Relaxed structures from a DFT study of one CO2 molecule in amorphous Si4O5N2

They can include metastable forms, forms that only their symmetry keeps from distorting, and reference structures, such as a clean host or a free molecule. Many lattices were held, and may come from another functional. Learned potentials proposed many of the starting structures, and made any amorphous part.

A cell of the film with one added CO2 (1 C, 20 N, 52 O and 40 Si atoms), relaxed in r2SCAN+rVV10:
113
Lattice="11.6314 -0.2561 0.1706 -0.2457 10.8403 -0.216 0.1691 -0.2202 11.2723" pbc="T T T"
O 3.513 6.258 0.106
Si 8.227 3.258 0.173
O 6.755 9.819 0.225
N 11.18 9.016 0.493
N 8.288 8.004 0.681
O 5.235 0.983 0.933
O 7.87 4.683 0.905
O 1.972 8.106 0.863
O 10.737 0.69 1.009
O 5.354 4.866 1.075
N 2.609 1.891 1.305
O 8.875 2.35 1.348
Si 9.793 8.409 1.355
Si 2.954 6.968 1.457
Si 0.574 8.593 1.53
Si 7.54 9.371 1.61
O 0.011 3.045 1.831
Si 4.059 1.338 2.005
Si 10.29 1.849 2.01
Si 6.699 4.949 1.974
N 10.81 7.349 2.241
Si 1.452 2.534 2.435
O 1.996 6.089 2.396
O 4.179 7.431 2.45
N 9.027 9.639 2.381
O 6.618 6.402 2.679
O 6.39 9.615 2.71
O 4.527 2.578 2.928
N 1.037 9.432 2.909
O 3.692 0.07 2.99
O 6.792 3.836 3.138
O 1.918 3.774 3.407
N 1.229 1.233 3.503
Si 5.269 6.828 3.494
Si 2.018 10.697 3.528
N 10.074 1.327 3.622
Si 1.378 5.274 3.634
O 6.606 1.299 3.699
O 11.384 5.116 3.709
Si 10.612 6.552 3.729
Si 5.859 2.712 3.816
Si 9.293 10.542 3.799
Si 6.676 -0.225 4.194
O 9.072 6.28 4.193
O 4.653 5.515 4.28
Si 0.266 9.34 4.465
Si 11.464 1.04 4.639
O 5.809 7.816 4.644
N 10.669 10.255 4.788
N 7.911 10.467 4.821
N 11.409 7.502 4.947
O 5.19 10.276 4.939
O 1.708 5.94 5.1
O 3.082 1.764 5.162
N 1.725 10.057 5.184
N 5.494 3.147 5.444
C 2.785 2.778 5.645
Si 5.398 4.891 5.603
O 6.866 5.539 5.562
Si 8.445 5.735 5.593
Si 5.226 8.851 5.717
O 0.144 2.214 5.772
O 9.076 4.279 5.901
Si 0.73 6.94 5.942
O 3.738 8.427 6.042
O 2.583 3.791 6.18
O 9.106 1.776 6.42
Si 8.204 0.453 6.545
Si 2.44 9.255 6.537
O 6.758 1.115 6.794
Si 5.454 2.044 6.798
O 8.788 6.744 6.812
O 1.434 8.037 6.892
O 4.682 5.355 6.979
Si 9.045 3.238 7.122
O 11.309 5.998 7.127
O 6.094 8.967 7.059
O 4.306 0.94 7.17
Si 11.52 1.9 7.555
N 8.309 10.367 7.738
Si 10.057 6.807 7.818
O 11.13 0.33 7.854
N 10.464 3.183 8.022
O 10.311 8.409 8.048
O 2.865 9.925 7.988
O 1.267 2.552 8.153
N 5.316 3.021 8.152
O 7.858 3.641 8.18
Si 6.84 9.64 8.335
Si 9.922 10.003 8.279
Si 4.502 4.518 8.362
Si 4.239 0.191 8.631
O 2.951 4.557 8.78
O 9.814 5.786 9.09
Si 6.578 3.464 9.2
Si 1.638 3.73 9.229
O 7.386 8.388 9.242
N 5.88 -0.173 9.298
Si 10.471 4.288 9.345
O 0.406 4.731 9.546
N 5.615 4.885 9.636
O 10.14 10.214 9.863
N 3.951 1.137 10.048
N 6.958 2.377 10.526
O 9.592 3.513 10.468
O 1.359 0.315 10.574
Si 5.667 1.023 10.606
O 1.917 2.94 10.585
Si 7.229 8.099 10.814
Si 2.492 1.465 10.903
Si 11.294 10.311 11.003
Si 5.233 5.654 11.092
O 6.045 7.056 11.115

A cell of the film with one added CO2 (1 C, 20 N, 52 O and 40 Si atoms), relaxed in r2SCAN+rVV10:
113
Lattice="11.6007 0.2662 -0.1371 0.2662 11.3805 0.1104 -0.1371 0.1104 11.2703" pbc="T T T"
O 8.332 3.065 0.326
N 5.747 4.029 0.47
O 10.588 6.431 0.515
Si 4.744 7.854 0.476
Si 4.124 3.381 0.617
O 5.85 6.685 0.611
O 3.051 4.589 0.678
Si 2.242 5.984 0.848
O 3.3 7.204 0.801
O 10.114 9.2 1.016
Si 4.372 10.639 1.108
Si 7.138 3.494 1.35
O 4.812 9.129 1.461
O 5.241 0.184 1.635
N 0.144 0.651 1.574
O 2.955 11.099 1.728
N 9.032 11.581 1.661
O 4.065 2.55 2.001
Si 11.104 5.988 1.967
Si 10.227 0.918 2.195
O 10.739 4.403 2.168
Si 9.415 10.023 2.231
N 1.235 5.936 2.293
N 6.676 2.216 2.356
O 8.025 4.451 2.372
Si 1.491 0.105 2.584
Si 5.16 1.496 2.575
Si 7.896 1.13 2.812
N 9.401 2.134 3.016
Si 9.426 3.856 2.983
O 10.177 6.837 2.975
O 10.66 10.778 3.224
N 8.712 9.098 3.45
O 1.818 1.267 3.638
O 1.47 10.118 3.574
O 2.149 3.851 3.787
Si 1.768 5.417 3.879
O 4.594 1.042 4.005
O 6.25 8.659 4.014
N 7.521 11.501 4.018
Si 9.709 7.883 4.097
Si 7.339 9.916 4.315
Si 11.743 10.122 4.328
O 9.669 4.449 4.473
O 3.048 6.225 4.49
Si 1.871 2.516 4.668
N 11.227 8.555 4.747
O 5.776 3.757 5.077
N 0.47 5.585 5.054
Si 11.07 4.475 5.278
O 8.93 7.157 5.303
N 0.363 2.726 5.424
Si 4.214 0.987 5.545
C 6.779 3.337 5.513
O 11.659 11.193 5.516
Si 5.874 8.44 5.597
O 4.297 8.206 5.748
N 3.09 2.262 5.877
O 7.782 2.913 5.932
Si 3.316 6.953 5.934
Si 0.363 7.085 5.942
N 6.75 9.843 6.012
O 3.596 11.045 6.062
O 6.595 7.218 6.431
O 1.864 7.557 6.359
O 5.53 0.954 6.509
Si 8.18 7.189 6.757
N 10.746 4.311 6.961
Si 0.051 2.6 7.133
O 3.951 5.963 7.051
Si 11.659 11.249 7.13
N 11.029 7.173 7.235
Si 6.719 11.078 7.161
O 11.051 1.407 7.446
Si 2.907 2.517 7.568
O 8.738 8.466 7.624
Si 3.093 10.932 7.606
N 8.624 5.842 7.691
O 10.736 10.062 7.695
O 1.537 10.583 7.738
O 8.213 11.561 7.674
Si 10.331 5.668 7.837
O 6.246 4.626 7.87
O 1.393 2.949 7.964
Si 4.683 5.016 8.14
Si 10.312 8.543 8.068
O 3.895 3.625 8.152
O 3.902 9.729 8.292
N 3.141 1.02 8.369
Si 7.658 4.854 8.661
N 6.318 10.645 8.854
O 8.533 3.526 9.026
Si 7.885 11.235 9.263
O 10.764 5.58 9.39
Si 4.89 10.011 9.549
O 4.662 5.658 9.649
N 10.665 8.313 9.757
O 7.745 1.226 9.981
O 8.819 10.167 10.03
Si 2.954 1.063 10.084
O 7.26 5.577 10.08
Si 8.729 2.473 10.256
O 4.966 8.564 10.276
Si 11.181 6.789 10.38
O 1.351 1.044 10.476
O 10.295 2.013 10.484
O 11.319 10.87 10.612
O 3.569 2.439 10.711
Si 10.208 9.684 10.701
N 4.083 11.037 10.703
Si 5.816 5.577 10.816
O 1.162 6.373 10.829
Si -0.102 0.727 11.092

A cell of the film with one added CO2 (1 C, 20 N, 52 O and 40 Si atoms), relaxed in r2SCAN+rVV10:
113
Lattice="11.6007 0.2662 -0.1371 0.2662 11.3805 0.1104 -0.1371 0.1104 11.2703" pbc="T T T"
O 8.354 3.08 0.305
N 5.752 4.034 0.453
O 10.579 6.404 0.516
Si 4.748 7.852 0.477
Si 4.13 3.388 0.616
O 5.863 6.69 0.599
O 3.051 4.59 0.672
O 3.306 7.198 0.811
Si 2.241 5.985 0.852
O 10.11 9.186 1.022
Si 4.367 10.636 1.111
Si 7.15 3.491 1.32
O 4.815 9.128 1.46
O 5.226 0.187 1.642
N 0.146 0.651 1.579
O 2.948 11.09 1.731
N 9.033 11.574 1.657
O 4.081 2.578 2.014
Si 11.095 5.981 1.973
Si 10.227 0.909 2.194
O 10.74 4.399 2.205
Si 9.41 10.017 2.232
N 6.685 2.21 2.317
N 1.227 5.931 2.293
O 8.028 4.44 2.362
Si 1.493 0.108 2.594
Si 5.169 1.504 2.572
Si 7.896 1.13 2.804
N 9.401 2.123 3.016
Si 9.418 3.842 2.998
O 10.166 6.836 2.975
O 10.66 10.769 3.219
N 8.705 9.098 3.456
O 1.831 1.274 3.642
O 1.469 10.127 3.592
O 2.16 3.859 3.799
O 5.761 5.779 3.782
Si 1.749 5.419 3.882
O 4.613 1.078 4.013
O 6.228 8.698 4.009
N 7.522 11.509 4.014
Si 9.703 7.882 4.098
Si 7.335 9.929 4.318
Si 11.736 10.12 4.332
C 5.867 4.781 4.38
O 9.637 4.408 4.505
O 3.016 6.24 4.494
Si 1.882 2.52 4.677
N 11.225 8.551 4.749
O 5.96 3.78 4.977
N 0.447 5.579 5.053
Si 11.057 4.463 5.284
O 8.928 7.15 5.303
N 0.371 2.725 5.431
O 11.63 11.192 5.519
Si 4.25 1.017 5.556
Si 5.869 8.451 5.591
O 4.291 8.212 5.754
N 3.113 2.289 5.884
Si 3.307 6.962 5.935
Si 0.354 7.08 5.947
N 6.76 9.845 6.019
O 3.621 11.073 6.058
O 6.593 7.223 6.421
O 1.854 7.549 6.377
O 5.555 0.962 6.524
Si 8.179 7.191 6.756
N 10.743 4.301 6.968
O 3.967 5.945 7.017
Si 0.057 2.597 7.141
Si 11.662 11.246 7.131
N 11.026 7.168 7.241
Si 6.729 11.08 7.168
O 11.054 1.404 7.452
Si 2.915 2.526 7.578
O 8.74 8.466 7.623
Si 3.107 10.945 7.596
N 8.624 5.841 7.687
O 10.752 10.055 7.711
O 1.55 10.592 7.711
O 8.225 11.557 7.685
Si 10.329 5.663 7.84
O 6.246 4.621 7.856
O 1.397 2.949 7.97
Si 4.692 5.017 8.134
Si 10.312 8.539 8.075
O 3.885 3.639 8.18
O 3.909 9.739 8.285
N 3.148 1.026 8.372
Si 7.655 4.843 8.645
N 6.324 10.642 8.861
O 8.533 3.512 9.001
Si 7.888 11.231 9.272
O 10.767 5.572 9.391
Si 4.891 10.011 9.549
O 4.672 5.679 9.634
N 10.659 8.303 9.764
O 7.75 1.223 9.989
O 8.82 10.161 10.04
Si 2.956 1.06 10.087
O 7.269 5.566 10.069
Si 8.739 2.469 10.24
O 4.955 8.563 10.273
Si 11.176 6.78 10.386
O 1.353 1.036 10.477
O 10.302 2.005 10.474
O 11.321 10.859 10.625
O 3.57 2.431 10.726
Si 10.207 9.675 10.709
N 4.082 11.034 10.705
Si 5.825 5.584 10.802
O 1.158 6.38 10.837
Si -0.098 0.719 11.095

A cell of the film with one added CO2 (1 C, 20 N, 52 O and 40 Si atoms), relaxed in r2SCAN+rVV10:
113
Lattice="11.6007 0.2662 -0.1371 0.2662 11.3805 0.1104 -0.1371 0.1104 11.2703" pbc="T T T"
O 8.277 2.947 0.24
N 5.733 4 0.476
O 10.586 6.388 0.526
Si 4.746 7.832 0.472
O 5.843 6.658 0.632
Si 4.107 3.366 0.65
O 3.062 4.583 0.755
O 3.286 7.194 0.755
Si 2.239 5.97 0.866
O 10.144 9.168 1.044
Si 4.351 10.595 1.176
Si 7.145 3.433 1.312
O 4.787 9.077 1.487
N 0.144 0.625 1.619
O 2.9 11.037 1.726
N 9.03 11.548 1.673
O 4.062 2.491 1.999
Si 11.1 5.962 1.983
O 5.425 11.438 1.995
Si 10.221 0.881 2.219
O 10.758 4.374 2.205
Si 9.415 9.992 2.243
O 8.059 4.406 2.288
N 1.23 5.926 2.312
N 6.677 2.188 2.358
Si 1.486 0.073 2.628
Si 5.165 1.481 2.634
Si 7.893 1.104 2.826
N 9.396 2.104 3.024
Si 9.423 3.822 2.984
O 10.155 6.802 2.983
O 10.649 10.751 3.252
N 8.693 9.069 3.449
O 1.461 10.087 3.616
O 1.852 1.228 3.682
O 2.143 3.821 3.806
Si 1.756 5.388 3.894
O 6.24 8.638 4.016
N 7.538 11.484 4.049
O 4.646 1.213 4.114
Si 9.684 7.854 4.099
Si 7.323 9.898 4.32
Si 11.728 10.087 4.355
O 9.633 4.392 4.49
O 3.033 6.198 4.507
Si 1.876 2.492 4.704
N 11.199 8.521 4.755
N 0.448 5.549 5.061
Si 11.046 4.437 5.284
O 8.909 7.131 5.307
N 0.356 2.694 5.444
O 11.655 11.151 5.549
Si 4.248 1.045 5.629
Si 5.847 8.435 5.596
O 4.265 8.219 5.727
N 3.083 2.291 5.942
Si 3.29 6.966 5.933
Si 0.338 7.053 5.944
N 6.704 9.838 6.011
O 3.637 11.083 6.102
O 1.832 7.561 6.343
O 6.577 7.231 6.446
O 5.57 0.971 6.57
Si 8.166 7.187 6.762
N 10.712 4.275 6.965
O 3.935 6.018 7.071
Si 0.022 2.567 7.152
N 11.029 7.133 7.247
Si 6.733 11.065 7.161
Si 11.677 11.221 7.16
O 11.024 1.372 7.464
Si 2.871 2.543 7.629
O 8.761 8.455 7.623
Si 3.128 10.956 7.642
O 8.284 11.428 7.585
N 8.61 5.845 7.7
O 10.782 10.021 7.742
O 6.219 4.704 7.835
Si 10.31 5.637 7.843
O 1.571 10.6 7.759
O 1.339 2.907 8.019
Si 10.334 8.504 8.09
O 3.787 3.721 8.18
Si 4.661 5.06 8.152
O 3.963 9.771 8.331
N 3.16 1.041 8.419
Si 7.632 4.85 8.647
N 6.387 10.683 8.888
O 5.921 2.389 9.017
O 8.567 3.547 8.998
Si 8.044 11.116 9.187
O 10.746 5.543 9.396
Si 4.954 10.034 9.593
O 4.654 5.675 9.673
O 8.261 1.081 9.803
N 10.723 8.278 9.777
C 5.944 1.831 10.038
O 8.793 9.967 10.03
Si 2.945 1.038 10.13
O 7.249 5.527 10.095
Si 8.89 2.494 10.204
O 5.028 8.575 10.298
Si 11.187 6.737 10.391
O 1.363 0.956 10.511
O 10.463 2.185 10.55
O 11.213 10.924 10.623
O 3.489 2.461 10.729
Si 10.219 9.635 10.723
Si 5.808 5.555 10.833
O 1.162 6.289 10.837
N 4.113 11.033 10.762
Si -0.092 0.734 11.138
O 5.99 1.279 11.064

A cell of the film with one added CO2 (1 C, 20 N, 52 O and 40 Si atoms), relaxed in r2SCAN+rVV10:
113
Lattice="11.6007 0.2662 -0.1371 0.2662 11.3805 0.1104 -0.1371 0.1104 11.2703" pbc="T T T"
C 6.493 0.2 0.035
O 8.301 2.979 0.239
O 7.026 10.451 0.317
N 5.746 4.062 0.437
Si 4.724 7.878 0.44
O 10.579 6.428 0.493
Si 4.127 3.418 0.589
O 5.834 6.718 0.604
O 3.068 4.626 0.682
O 3.265 7.23 0.705
Si 2.232 5.997 0.819
O 10.065 9.231 0.964
Si 4.264 10.617 1.156
Si 7.14 3.477 1.273
O 4.725 9.113 1.473
N 8.765 0.257 1.552
N 0.127 0.713 1.609
O 2.798 11.033 1.657
O 5.008 0.135 1.907
Si 11.093 6.002 1.949
O 4.055 2.592 1.969
Si 10.21 0.954 2.214
O 10.737 4.418 2.183
Si 9.387 10.054 2.19
N 6.662 2.226 2.319
O 8.04 4.448 2.269
N 1.225 5.953 2.27
Si 1.454 0.125 2.611
Si 5.127 1.575 2.622
Si 7.883 1.168 2.834
O 10.154 6.857 2.944
N 9.381 2.16 3.048
Si 9.403 3.877 2.972
O 10.639 10.784 3.196
N 8.682 9.121 3.406
O 1.443 10.147 3.614
O 1.877 1.267 3.66
O 2.132 3.855 3.772
Si 1.747 5.421 3.856
O 6.232 8.642 3.983
N 7.487 11.513 3.995
O 4.659 1.36 4.119
Si 9.673 7.904 4.06
Si 7.296 9.924 4.273
Si 11.697 10.133 4.326
O 9.618 4.456 4.473
O 3.027 6.224 4.475
Si 1.869 2.536 4.681
N 11.191 8.562 4.728
N 0.439 5.586 5.023
Si 11.037 4.476 5.256
O 8.887 7.178 5.261
N 0.346 2.731 5.417
O 11.578 11.216 5.501
Si 4.246 1.127 5.618
Si 5.831 8.458 5.565
O 4.254 8.226 5.717
N 3.063 2.351 5.933
Si 3.285 6.966 5.913
Si 0.33 7.085 5.913
N 6.665 9.882 5.956
O 3.664 11.141 6.062
O 1.83 7.563 6.329
O 6.567 7.265 6.427
O 5.567 1.056 6.558
Si 8.159 7.22 6.724
N 10.705 4.312 6.936
O 3.936 5.987 7.03
Si 0.022 2.612 7.13
Si 6.705 11.116 7.095
Si 11.665 11.264 7.11
N 11.012 7.166 7.21
O 11.037 1.413 7.446
O 8.268 11.492 7.474
Si 2.861 2.579 7.622
O 8.755 8.491 7.576
Si 3.125 10.995 7.594
N 8.594 5.873 7.658
O 10.792 10.053 7.696
O 1.569 10.63 7.652
Si 10.295 5.674 7.809
O 6.218 4.639 7.859
O 1.336 2.973 7.999
Si 4.666 5.059 8.141
Si 10.325 8.544 8.056
O 3.835 3.696 8.207
O 3.946 9.809 8.295
N 3.139 1.068 8.387
Si 7.633 4.886 8.634
N 6.39 10.704 8.809
O 8.549 3.579 8.983
Si 8.051 11.169 9.069
O 10.719 5.577 9.364
Si 4.954 10.066 9.546
O 4.665 5.73 9.636
O 8.192 1.128 9.736
N 10.736 8.309 9.737
O 8.897 10.041 9.836
Si 2.963 1.085 10.1
O 7.259 5.603 10.064
Si 8.854 2.513 10.177
O 4.996 8.613 10.262
Si 11.178 6.767 10.355
O 1.374 1.025 10.497
O 10.431 2.186 10.504
O 11.267 10.948 10.628
O 3.519 2.493 10.695
Si 10.239 9.684 10.657
N 4.119 11.073 10.737
Si 5.816 5.617 10.804
O 1.149 6.307 10.793
O 6.047 1.401 11.049
Si -0.084 0.784 11.119

A cell of the film with one added CO2 (1 C, 20 N, 52 O and 40 Si atoms), relaxed in r2SCAN+rVV10:
113
Lattice="11.6342 0.0814 0.1284 0.0726 10.8882 0.2181 0.1301 0.2292 11.4062" pbc="T T T"
N 9.27 4.705 0.325
Si 1.466 6.449 0.338
O 5.09 1.789 0.361
O 2.658 3.115 0.388
N 11.379 3.079 0.435
O 6.711 4.902 0.537
O 7.696 2.457 0.601
N 0.691 7.983 0.627
Si 6.635 1.24 0.729
N 9.664 7.4 0.66
O 4.357 5.276 1.339
Si 9.152 8.904 1.339
C 2.912 3.1 1.527
Si 9.522 5.869 1.528
N 1.885 5.878 1.928
O 7.007 0.517 2.138
Si 10.896 3.346 2.105
Si 0.237 8.679 2.133
O 10.427 9.526 2.134
O 7.847 8.64 2.244
N 10.902 5.091 2.324
Si 3.504 6.168 2.372
O 4.069 7.743 2.372
O 1.304 9.873 2.472
O 8.294 6.049 2.565
O 3.124 3.113 2.674
O 0.316 2.349 2.847
O 9.42 2.989 2.764
Si 0.534 5.819 3.018
Si 7.802 7.41 3.298
O 5.504 2.105 3.421
O 3.168 0.406 3.466
N 11.581 7.49 3.454
Si 6.773 1.034 3.677
O 6.313 7.292 3.837
Si 4.709 7.504 3.908
Si 1.861 10.454 3.871
O 3.906 6.043 3.954
Si 4.438 1.131 4.21
O 8.123 1.57 4.408
Si 9.029 2.964 4.362
O 0.874 5.028 4.404
O 8.924 7.755 4.393
Si 0.291 2.028 4.473
N 0.533 0.322 4.686
Si 10.466 7.528 4.8
O 1.855 9.138 4.843
O 4.399 8.735 4.89
N 5.807 10.939 4.867
O 7.959 4.058 4.968
O 1.599 2.731 5.117
N 10.598 3.145 5.182
O 3.935 1.779 5.577
O 10.795 8.912 5.571
Si 11.413 4.685 5.714
O 10.558 6.109 5.661
Si 0.545 9.617 5.712
O 3.699 4.34 5.84
Si 5.263 9.702 5.874
Si 2.926 2.935 5.989
O 5.165 6.634 6.126
O 7.68 6.39 6.184
Si 7.617 4.781 6.394
O 6.494 8.856 6.528
Si 4.624 5.251 6.782
Si 6.507 7.274 6.828
O 0.47 4.326 7.07
O 4.263 10.256 7.077
O 0.92 9.075 7.181
N 6.114 4.451 7.3
O 8.912 4.466 7.288
O 2.541 2.777 7.543
O 3.698 5.851 7.968
O 9.644 2.293 8.322
Si 1.358 3.603 8.277
O 6.528 7.021 8.43
O 11.309 11.004 8.425
Si 3.781 10.131 8.632
Si 9.17 3.784 8.703
Si 0.578 9.607 8.654
Si 10.075 0.904 8.998
Si 6.104 3.986 9.002
O 5.586 2.447 9.058
O 8.806 10.923 9.135
O 0.693 2.492 9.242
N 2.116 9.988 9.238
N 4.579 8.769 9.273
O 10.458 4.458 9.422
O 2.042 4.605 9.36
Si 3.391 5.501 9.518
N 3.921 0.512 9.642
N 7.738 4.019 9.635
Si 6.092 8.049 9.607
O 11.293 8.675 9.72
O 7.383 8.962 9.782
N 4.948 4.881 10.029
Si 5.257 1.358 10.215
Si 7.929 10.351 10.347
O 10.619 1.114 10.524
N 2.921 6.791 10.639
N 6.677 0.495 10.708
Si 0.333 1.895 10.716
Si 2.648 10.712 10.717
Si 3.975 8.181 10.794
N 0.21 6.059 10.886
Si 10.915 4.71 10.956
N 5.523 7.412 11.105
Si 11.203 7.768 11.085
O 1.512 0.843 11.198
Si 7.958 4.157 11.346
Si 5.449 5.738 11.465
O 3.294 9.452 11.595
O 8.939 10.146 11.577

A cell of the film with one added CO2 (1 C, 20 N, 52 O and 40 Si atoms), relaxed in r2SCAN+rVV10:
113
Lattice="11.6342 0.0814 0.1284 0.0726 10.8882 0.2181 0.1301 0.2292 11.4062" pbc="T T T"
O 5.032 1.824 0.312
N 9.293 4.676 0.337
Si 1.465 6.429 0.342
N 11.454 3.09 0.443
O 6.747 4.963 0.509
O 7.639 2.492 0.635
N 0.7 7.965 0.639
Si 6.566 1.283 0.729
N 9.673 7.393 0.692
O 4.357 5.192 1.323
Si 9.156 8.894 1.367
Si 9.532 5.853 1.535
N 1.891 5.838 1.921
O 6.923 0.554 2.138
Si 10.948 3.347 2.11
Si 0.251 8.673 2.142
O 10.441 9.521 2.144
N 10.915 5.088 2.332
Si 3.515 6.101 2.345
O 4.089 7.679 2.313
O 7.854 8.628 2.276
O 1.309 9.875 2.486
O 8.298 6.021 2.566
O 9.471 2.963 2.767
O 0.372 2.377 2.865
Si 0.552 5.809 3.019
Si 7.813 7.378 3.309
O 3.137 0.487 3.452
O 5.446 2.156 3.456
N 11.611 7.479 3.455
Si 6.73 1.079 3.676
O 6.318 7.247 3.836
O 3.911 6.018 3.932
Si 4.715 7.477 3.854
Si 1.855 10.497 3.872
Si 4.412 1.146 4.236
O 8.092 1.606 4.389
Si 9.046 2.973 4.357
O 0.883 5.04 4.42
O 8.943 7.71 4.398
Si 0.31 2.059 4.485
N 0.533 0.359 4.696
Si 10.493 7.54 4.793
O 4.409 8.726 4.814
O 1.89 9.202 4.874
N 5.783 10.955 4.856
O 7.986 4.075 4.97
O 1.627 2.758 5.121
N 10.613 3.169 5.193
O 10.818 8.971 5.464
O 3.921 1.746 5.629
Si 11.43 4.708 5.738
O 10.599 6.15 5.711
Si 0.548 9.653 5.708
O 3.737 4.321 5.822
Si 5.24 9.69 5.83
Si 2.942 2.936 6.014
O 5.133 6.639 6.143
O 7.659 6.389 6.183
Si 7.627 4.782 6.398
O 6.473 8.857 6.486
Si 4.628 5.24 6.787
Si 6.483 7.283 6.811
O 4.231 10.21 7.042
O 0.492 4.341 7.096
O 0.849 9.062 7.179
N 6.125 4.456 7.302
O 8.923 4.484 7.302
O 2.565 2.804 7.566
O 9.195 8.446 7.552
O 3.665 5.795 7.969
O 9.615 2.272 8.291
Si 1.365 3.597 8.303
O 6.526 7.051 8.418
C 9.276 7.626 8.374
O 11.297 11.013 8.443
Si 3.772 10.114 8.604
Si 9.176 3.766 8.705
Si 0.567 9.618 8.657
Si 10.061 0.91 9.013
O 5.59 2.439 9.021
Si 6.115 3.976 8.998
O 0.706 2.449 9.225
O 9.347 6.802 9.202
N 2.111 9.987 9.217
O 8.798 10.92 9.181
N 4.557 8.754 9.264
O 10.491 4.357 9.444
O 2.057 4.549 9.437
Si 3.395 5.476 9.532
N 3.922 0.503 9.604
N 7.745 3.998 9.638
Si 6.071 8.051 9.613
O 11.3 8.705 9.757
O 7.348 8.981 9.814
N 4.959 4.867 10.025
Si 5.243 1.365 10.187
Si 7.908 10.364 10.39
O 10.607 1.144 10.538
N 2.916 6.775 10.638
N 6.655 0.515 10.724
Si 0.346 1.895 10.714
Si 2.654 10.714 10.695
Si 3.957 8.172 10.791
N 0.208 6.056 10.877
Si 10.932 4.695 10.961
N 5.5 7.402 11.102
Si 11.201 7.76 11.101
O 1.535 0.853 11.187
Si 7.963 4.169 11.347
Si 5.448 5.724 11.464
O 3.286 9.455 11.58
O 8.919 10.14 11.613

A cell of the film with one added CO2 (1 C, 20 N, 52 O and 40 Si atoms), relaxed in r2SCAN+rVV10:
113
Lattice="11.6342 0.0814 0.1284 0.0726 10.8882 0.2181 0.1301 0.2292 11.4062" pbc="T T T"
O 5.043 1.819 0.271
N 9.29 4.698 0.324
Si 1.463 6.45 0.338
N 11.461 3.122 0.435
O 6.736 4.969 0.526
O 7.651 2.507 0.622
N 0.692 7.984 0.641
Si 6.58 1.294 0.676
N 9.659 7.41 0.671
O 4.343 5.191 1.315
Si 9.137 8.896 1.389
Si 9.537 5.866 1.527
N 1.884 5.854 1.917
O 6.899 0.551 2.085
Si 10.949 3.36 2.102
Si 0.235 8.669 2.15
O 10.419 9.507 2.178
N 10.915 5.099 2.325
Si 3.509 6.099 2.345
O 4.094 7.67 2.322
O 7.833 8.613 2.289
O 1.289 9.876 2.472
O 8.309 6.02 2.567
O 9.463 2.983 2.737
O 0.354 2.364 2.856
Si 0.55 5.811 3.021
Si 7.807 7.365 3.32
O 5.385 2.14 3.408
O 3.096 0.472 3.456
N 11.6 7.477 3.466
Si 6.679 1.083 3.611
O 6.315 7.214 3.844
O 3.902 6.001 3.933
Si 4.714 7.456 3.864
Si 1.821 10.476 3.87
Si 4.379 1.128 4.219
O 8.026 1.655 4.317
Si 9.02 2.994 4.318
O 0.881 5.018 4.409
O 8.934 7.717 4.404
Si 0.284 2.03 4.476
N 0.492 0.326 4.687
Si 10.478 7.505 4.808
O 4.398 8.706 4.817
N 5.76 10.935 4.804
O 7.976 4.106 4.942
O 1.855 9.17 4.855
O 1.604 2.724 5.124
N 10.588 3.145 5.175
O 3.915 1.74 5.618
O 10.813 8.879 5.575
Si 11.418 4.675 5.719
O 10.563 6.092 5.675
Si 0.533 9.624 5.721
O 3.716 4.315 5.833
Si 5.236 9.68 5.814
Si 2.926 2.921 6.011
O 5.154 6.641 6.137
O 7.696 6.397 6.208
Si 7.628 4.786 6.388
O 6.486 8.853 6.472
O 9.005 10.794 6.477
C 7.955 0.328 6.733
Si 4.621 5.247 6.774
Si 6.505 7.278 6.825
O 4.225 10.189 7.025
O 0.48 4.324 7.079
O 6.963 0.761 7.183
O 0.906 9.093 7.194
O 8.908 4.395 7.278
N 6.122 4.476 7.288
O 2.546 2.785 7.564
O 3.665 5.819 7.954
Si 1.362 3.609 8.293
O 9.604 2.25 8.43
O 6.55 7.052 8.43
O 11.389 11.059 8.479
Si 3.791 10.101 8.597
Si 9.16 3.77 8.722
Si 0.598 9.618 8.674
O 5.545 2.5 9.002
Si 6.103 4.017 8.988
Si 10.15 0.894 9.097
O 0.674 2.497 9.239
N 2.141 9.967 9.249
N 4.582 8.749 9.262
O 8.954 10.814 9.251
O 10.456 4.458 9.415
O 2.059 4.572 9.415
Si 3.393 5.508 9.52
N 3.955 0.499 9.572
N 7.728 4.041 9.638
Si 6.096 8.052 9.623
O 11.294 8.702 9.738
O 7.372 8.982 9.824
N 4.956 4.908 10.017
Si 5.263 1.386 10.134
Si 7.94 10.357 10.401
N 6.704 0.571 10.64
O 10.699 1.099 10.62
N 2.916 6.8 10.636
Si 0.402 1.921 10.741
Si 2.703 10.731 10.697
Si 3.975 8.188 10.794
Si 10.931 4.721 10.945
N 0.206 6.08 10.872
N 5.514 7.417 11.118
Si 11.2 7.787 11.095
O 1.63 0.918 11.189
Si 7.956 4.191 11.347
Si 5.443 5.74 11.468
O 3.327 9.476 11.595
O 8.876 10.184 11.689
